Relaxed structures from a DFT study of the aqueous cleavage of the Si-Br bond of SiH3-Br by HF2⁻; 3 further explicit waters

They can include metastable forms and fragments. Learned potentials proposed many of the starting structures.

The reactants' complex (1 Br, 2 F, 10 H, 3 O and 1 Si atoms, charge -1, singlet), relaxed in B3LYP-D4 in a continuum of water:
17
pbc="F F F"
Si -0.702 -0.695 -2.205
Br 0.529 -2.596 -2.313
F -1.084 -1.427 1.238
F 1.151 -1.593 1.678
O 0.618 2.451 0.718
O 2.468 0.344 0.422
O -1.845 1.107 0.969
H -0.771 -0.164 -3.584
H -2.041 -1.062 -1.707
H 0.004 0.235 -1.307
H 0.032 -1.517 1.455
H -0.247 1.993 0.81
H 1.269 1.725 0.598
H 2.506 0.097 -0.514
H 2.003 -0.408 0.864
H -2.298 1.351 1.789
H -1.593 0.158 1.089

The products' complex (1 Br, 2 F, 10 H, 3 O and 1 Si atoms, charge -1, singlet), relaxed in B3LYP-D4 in a continuum of water:
17
pbc="F F F"
Si -1.731 -0.5 1.621
Br -0.043 -2.529 -0.293
F -2.589 0.526 2.592
F 1.904 0.807 2.51
O 1.069 1.65 -1.576
O -0.869 -0.112 -2.4
O 2.096 -0.071 0.248
H -1.012 0.394 0.699
H -2.767 -1.326 0.975
H -0.863 -1.237 2.555
H 1.965 0.442 1.571
H 1.656 1.817 -2.328
H 0.349 1.071 -1.933
H -0.688 -0.87 -1.797
H -1.755 0.193 -2.15
H 1.773 0.595 -0.417
H 1.504 -0.85 0.123

An intermediate (1 Br, 2 F, 10 H, 3 O and 1 Si atoms, charge -1, singlet), relaxed in B3LYP-D4 in a continuum of water:
17
pbc="F F F"
Si 0.416 0.511 -2.179
Br -1.629 -0.934 -3.716
F -0.807 1.67 1.974
F 1.596 1.339 -1.286
O 0.688 -1.72 1.163
O -1.893 -0.763 1.158
O 1.399 0.865 1.447
H 0.697 1.048 -3.52
H 0.827 -0.876 -1.91
H -0.796 0.995 -1.501
H 1.61 1.155 0.537
H -0.276 -1.499 1.129
H 0.908 -2.021 0.268
H -2.477 -1.14 1.834
H -1.664 0.13 1.49
H 1.249 -0.119 1.362
H 0.153 1.358 1.751

An intermediate (1 Br, 2 F, 10 H, 3 O and 1 Si atoms, charge -1, singlet), relaxed in B3LYP-D4 in a continuum of water:
17
pbc="F F F"
Si -0.535 -0.154 -2.248
Br -1.068 -1.368 -4.642
F -0.452 -0.803 3.102
F 1.778 -0.547 2.685
O -0.188 0.733 -0.685
O 2.168 0.562 0.336
O -1.856 0.384 1.232
H 0.616 0.427 -2.952
H -1.877 0.426 -2.398
H -0.42 -1.527 -1.729
H 0.666 -0.679 2.899
H -0.857 0.62 0.087
H 0.758 0.662 -0.293
H 2.739 -0.027 -0.182
H 2.065 0.121 1.221
H -2.182 1.222 1.594
H -1.357 -0.052 1.973
